Relaxed crystal structures

TiO2 (Pbca), relaxed in r2SCAN:
{"group": "Pbca", "cell": {"a": 4.799, "b": 9.342, "c": 4.947}, "sites": [["Ti", "8c", 0.2493, 0.1149, 0.0411], ["O", "8c", 0.0039, 0.025, 0.7374], ["O", "8c", 0.1409, 0.711, 0.3764]]}

TiO2 (Pbca), relaxed in r2SCAN:
{"group": "Pbca", "cell": {"a": 9.488, "b": 4.858, "c": 4.992}, "sites": [["Ti", "8c", 0.1392, 0.0515, 0.1575], ["O", "8c", 0.0326, 0.3304, 0.3317], ["O", "8c", 0.2208, 0.756, 0.4113]]}

TeO2 (Pbca), relaxed in r2SCAN:
{"group": "Pbca", "cell": {"a": 10.277, "b": 5.54, "c": 6.776}, "sites": [["Te", "8c", 0.1396, 0.0193, 0.0963], ["O", "8c", 0.0453, 0.3648, 0.3707], ["O", "8c", 0.2076, 0.7576, 0.4679]]}

PoO2 (Pbca), relaxed in r2SCAN:
{"group": "Pbca", "cell": {"a": 10.835, "b": 5.71, "c": 5.863}, "sites": [["Po", "8c", 0.1376, 0.0286, 0.1452], ["O", "8c", 0.0453, 0.3584, 0.3476], ["O", "8c", 0.2176, 0.7519, 0.4623]]}
